Relaxed surfaces of ScZr11N16 (C2/m)

Miller indices refer to the conventional cell with roughly a = 11.4 Å, b = 6.5 Å, c = 10.6 Å, beta = 105.1°. A slab's termination, or an adsorbate's site, needn't be the most stable one. Unless it was free, the lattice is the bulk crystal's, which may come from another functional.

A (10-1) slab (32 N, 2 Sc and 22 Zr atoms), relaxed in r2SCAN with the first 28 atoms held:
56
Lattice="6.4881 0 0 0 13.4173 0 0 0 21.9401" pbc="T T F"
Zr 1.629 8.102 9.694
Zr 4.859 8.102 9.694
N 0 3.304 9.839
N 3.244 3.318 9.838
N 0 0.288 9.881
N 3.244 0.262 9.872
Zr 1.622 4.874 9.888
Zr 4.866 4.874 9.888
N 0 6.43 9.938
N 3.244 6.444 9.936
N 0 9.486 9.903
N 3.244 9.46 9.895
Zr 1.615 1.645 10.081
Zr 4.873 1.645 10.081
Zr 3.244 12.926 11.859
Zr 0 12.95 11.862
N 1.632 5.159 12.045
N 4.856 5.159 12.045
N 1.603 8.168 11.998
N 4.885 8.168 11.998
N 1.632 0.92 12.089
N 4.856 0.92 12.089
Zr 0 9.748 12.067
Sc 3.244 9.748 12.067
N 1.603 11.328 12.137
N 4.885 11.328 12.137
Zr 0 6.546 12.273
Zr 3.244 6.57 12.275
Zr 0 3.21 7.673
Zr 3.244 3.216 7.677
N 1.607 8.919 7.723
N 4.881 8.919 7.723
N 1.648 11.876 7.705
N 4.84 11.876 7.705
N 1.634 1.503 7.771
N 4.854 1.503 7.771
N 1.618 4.439 7.761
N 4.87 4.439 7.761
Sc 0 13.328 7.846
Zr 3.244 13.297 7.848
Zr 3.244 10.15 7.941
Zr 0 10.183 7.957
Zr 1.626 4.486 14.001
Zr 4.862 4.486 14.001
Zr 1.622 1.3 14.097
Zr 4.866 1.3 14.097
N 0 2.731 14.246
N 0 5.712 14.221
N 3.244 5.727 14.221
N 0 10.154 14.201
N 3.244 10.172 14.236
N 0 13.144 14.215
N 3.244 13.128 14.202
N 3.244 2.732 14.258
Zr 1.63 11.365 14.28
Zr 4.859 11.365 14.28

A (10-1) slab (32 N, 2 Sc and 22 Zr atoms), relaxed in r2SCAN with the first 28 atoms held:
56
Lattice="6.4881 0 0 0 13.4173 0 0 0 21.9401" pbc="T T F"
Zr 0 3.21 6.423
Zr 3.244 3.216 6.427
N 1.634 1.503 6.521
N 4.854 1.503 6.521
N 1.618 4.439 6.511
N 4.87 4.439 6.511
N 1.607 8.919 6.473
N 4.881 8.919 6.473
N 1.648 11.876 6.455
N 4.84 11.876 6.455
Sc 0 13.328 6.596
Zr 3.244 13.297 6.598
Zr 3.244 10.15 6.691
Zr 0 10.183 6.707
Zr 1.629 8.102 8.444
Zr 4.859 8.102 8.444
N 0 0.288 8.631
N 3.244 0.262 8.622
N 0 3.304 8.589
N 3.244 3.318 8.588
Zr 1.622 4.874 8.638
Zr 4.866 4.874 8.638
N 3.244 9.46 8.645
N 0 6.43 8.688
N 3.244 6.444 8.686
N 0 9.486 8.653
Zr 1.615 1.645 8.831
Zr 4.873 1.645 8.831
Zr 0 12.893 10.568
Zr 3.244 12.875 10.583
N 1.629 0.931 10.809
N 4.86 0.931 10.809
N 1.632 5.079 10.808
N 4.856 5.079 10.808
N 1.596 8.149 10.787
N 4.892 8.149 10.787
Zr 0 9.615 10.879
Sc 3.244 9.664 10.863
N 1.619 11.378 10.894
N 4.869 11.378 10.894
Zr 0 6.469 11.065
Zr 3.244 6.509 11.085
Zr 1.621 1.266 12.813
Zr 4.867 1.266 12.813
Zr 1.626 4.425 12.777
Zr 4.862 4.425 12.777
N 3.244 13.109 12.944
N 0 2.704 12.999
N 3.244 2.704 13.01
N 0 5.665 12.989
N 3.244 5.683 12.992
N 0 10.136 12.954
N 3.244 10.156 12.986
Zr 1.63 11.365 13.015
Zr 4.858 11.365 13.015
N 0 13.12 12.957

A (10-1) slab (32 N, 2 Sc and 22 Zr atoms), relaxed in r2SCAN with the first 28 atoms held:
56
Lattice="6.4881 0 0 0 13.4173 0 0 0 21.9401" pbc="T T F"
N 0 2.731 6.444
N 3.244 2.732 6.432
Zr 1.63 11.365 6.41
Zr 4.859 11.365 6.41
N 0 5.712 6.47
N 3.244 5.727 6.469
N 0 10.154 6.489
N 3.244 10.172 6.454
N 0 13.144 6.475
N 3.244 13.128 6.488
Zr 1.622 1.3 6.593
Zr 4.866 1.3 6.593
Zr 1.626 4.486 6.689
Zr 4.862 4.486 6.689
Zr 0 6.546 8.417
Zr 3.244 6.57 8.415
N 1.632 0.92 8.601
N 4.856 0.92 8.601
N 1.632 5.159 8.645
N 4.856 5.159 8.645
Zr 0 9.748 8.623
Sc 3.244 9.748 8.623
N 1.603 11.328 8.553
N 4.885 11.328 8.553
N 1.603 8.168 8.693
N 4.885 8.168 8.693
Zr 3.244 12.926 8.831
Zr 0 12.95 8.828
Zr 1.61 1.695 10.576
Zr 4.878 1.695 10.576
N 0 0.298 10.765
N 3.244 0.266 10.785
N 0 6.443 10.796
N 3.244 6.457 10.798
N 3.244 9.534 10.802
N 0 9.571 10.79
N 0 3.261 10.875
N 3.244 3.267 10.876
Zr 1.623 4.985 10.865
Zr 4.865 4.985 10.865
Zr 1.628 8.185 11.044
Zr 4.86 8.185 11.044
Zr 0 10.25 12.757
Zr 3.244 10.213 12.774
Zr 3.244 13.34 12.806
Sc 0 13.366 12.808
N 1.633 1.52 12.914
N 4.855 1.52 12.914
N 1.618 4.463 12.945
N 4.87 4.463 12.945
Zr 0 3.213 13.006
Zr 3.244 3.218 13
N 1.606 8.971 12.981
N 4.882 8.971 12.981
N 1.646 11.91 12.983
N 4.842 11.91 12.983

A (10-1) slab with F added as an adsorbate (1 F, 32 N, 2 Sc and 22 Zr atoms), relaxed in r2SCAN with the first 28 atoms held:
57
Lattice="6.4881 0 0 0 13.4173 0 0 0 21.9401" pbc="T T F"
N 0 2.731 6.444
N 3.244 2.732 6.432
Zr 1.63 11.365 6.41
Zr 4.859 11.365 6.41
N 0 5.712 6.47
N 3.244 5.727 6.469
N 0 10.154 6.489
N 3.244 10.172 6.454
N 0 13.144 6.475
N 3.244 13.128 6.488
Zr 1.622 1.3 6.593
Zr 4.866 1.3 6.593
Zr 1.626 4.486 6.689
Zr 4.862 4.486 6.689
Zr 0 6.546 8.417
Zr 3.244 6.57 8.415
N 1.632 0.92 8.601
N 4.856 0.92 8.601
N 1.632 5.159 8.645
N 4.856 5.159 8.645
Zr 0 9.748 8.623
Sc 3.244 9.748 8.623
N 1.603 11.328 8.553
N 4.885 11.328 8.553
N 1.603 8.168 8.693
N 4.885 8.168 8.693
Zr 3.244 12.926 8.831
Zr 0 12.95 8.828
Zr 1.587 1.712 10.599
Zr 4.901 1.712 10.599
N 3.244 0.246 10.768
N 0 0.287 10.771
N 0 3.26 10.794
N 0 6.439 10.794
N 3.244 6.456 10.79
N 3.244 9.522 10.794
N 0 9.555 10.783
N 3.244 3.276 10.884
Zr 1.607 4.937 10.879
Zr 4.882 4.937 10.879
Zr 1.63 8.154 11.038
Zr 4.858 8.155 11.038
Zr 0 10.25 12.74
Zr 3.244 10.214 12.756
Sc 0 13.374 12.816
Zr 3.244 13.354 12.774
N 1.657 1.493 12.867
N 4.83 1.492 12.867
N 1.622 4.44 12.941
N 4.866 4.439 12.941
Zr 3.244 3.208 13.027
N 1.607 8.968 12.975
N 4.88 8.968 12.975
N 1.637 11.89 12.954
N 4.849 11.89 12.954
Zr 0.001 3.204 13.277
F 0.001 2.737 15.178

A (10-1) slab with F added as an adsorbate (1 F, 32 N, 2 Sc and 22 Zr atoms), relaxed in r2SCAN with the first 28 atoms held:
57
Lattice="6.4881 0 0 0 13.4173 0 0 0 21.9401" pbc="T T F"
Zr 0 3.21 6.423
Zr 3.244 3.216 6.427
N 1.634 1.503 6.521
N 4.854 1.503 6.521
N 1.618 4.439 6.511
N 4.87 4.439 6.511
N 1.607 8.919 6.473
N 4.881 8.919 6.473
N 1.648 11.876 6.455
N 4.84 11.876 6.455
Sc 0 13.328 6.596
Zr 3.244 13.297 6.598
Zr 3.244 10.15 6.691
Zr 0 10.183 6.707
Zr 1.629 8.102 8.444
Zr 4.859 8.102 8.444
N 0 0.288 8.631
N 3.244 0.262 8.622
N 0 3.304 8.589
N 3.244 3.318 8.588
Zr 1.622 4.874 8.638
Zr 4.866 4.874 8.638
N 3.244 9.46 8.645
N 0 6.43 8.688
N 3.244 6.444 8.686
N 0 9.486 8.653
Zr 1.615 1.645 8.831
Zr 4.873 1.645 8.831
Zr 0.017 12.883 10.592
Zr 3.214 12.858 10.607
N 1.627 0.943 10.817
N 4.852 0.955 10.79
N 1.631 5.09 10.801
N 4.858 5.088 10.802
N 4.894 8.15 10.78
N 1.601 8.155 10.784
N 1.606 11.381 10.826
Zr 0.028 9.668 10.891
Sc 3.235 9.703 10.867
N 4.869 11.368 10.902
Zr 3.246 6.531 11.078
Zr 6.485 6.495 11.06
Zr 1.617 1.256 12.823
Zr 4.861 1.261 12.78
Zr 1.625 4.422 12.764
Zr 4.862 4.428 12.768
N 3.263 13.128 12.891
N 6.458 13.141 12.894
N 0.004 2.72 12.976
N 3.231 2.721 12.985
N 3.244 5.687 12.985
N 6.486 5.67 12.984
N 3.244 10.175 12.973
N 6.48 10.153 12.956
Zr 4.855 11.381 13.034
Zr 1.621 11.375 13.283
F 1.601 11.901 15.176

A (10-1) slab with F added as an adsorbate (1 F, 32 N, 2 Sc and 22 Zr atoms), relaxed in r2SCAN with the first 28 atoms held:
57
Lattice="6.4881 0 0 0 13.4173 0 0 0 21.9401" pbc="T T F"
N 0 2.731 6.444
N 3.244 2.732 6.432
Zr 1.63 11.365 6.41
Zr 4.859 11.365 6.41
N 0 5.712 6.47
N 3.244 5.727 6.469
N 0 10.154 6.489
N 3.244 10.172 6.454
N 0 13.144 6.475
N 3.244 13.128 6.488
Zr 1.622 1.3 6.593
Zr 4.866 1.3 6.593
Zr 1.626 4.486 6.689
Zr 4.862 4.486 6.689
Zr 0 6.546 8.417
Zr 3.244 6.57 8.415
N 1.632 0.92 8.601
N 4.856 0.92 8.601
N 1.632 5.159 8.645
N 4.856 5.159 8.645
Zr 0 9.748 8.623
Sc 3.244 9.748 8.623
N 1.603 11.328 8.553
N 4.885 11.328 8.553
N 1.603 8.168 8.693
N 4.885 8.168 8.693
Zr 3.244 12.926 8.831
Zr 0 12.95 8.828
Zr 1.632 1.704 10.584
Zr 4.855 1.704 10.584
N 0 0.272 10.723
N 3.244 0.277 10.82
N 0 6.458 10.807
N 3.244 6.471 10.81
N 3.244 9.544 10.788
N 0 9.579 10.787
N 0 3.312 10.866
N 3.244 3.285 10.875
Zr 1.635 4.963 10.891
Zr 4.852 4.963 10.891
Zr 1.627 8.184 11.049
Zr 4.861 8.184 11.048
Zr 0 10.28 12.746
Zr 3.244 10.283 12.737
Sc 0 13.398 12.741
N 1.525 1.53 12.765
N 4.964 1.531 12.765
Zr 3.243 0.023 12.953
Zr 0 3.182 12.992
N 1.639 4.432 12.975
N 4.849 4.432 12.976
N 1.611 9.019 12.975
N 4.878 9.018 12.975
N 1.672 11.951 12.986
N 4.817 11.951 12.986
Zr 3.244 3.165 13.157
F 3.244 1.606 14.67
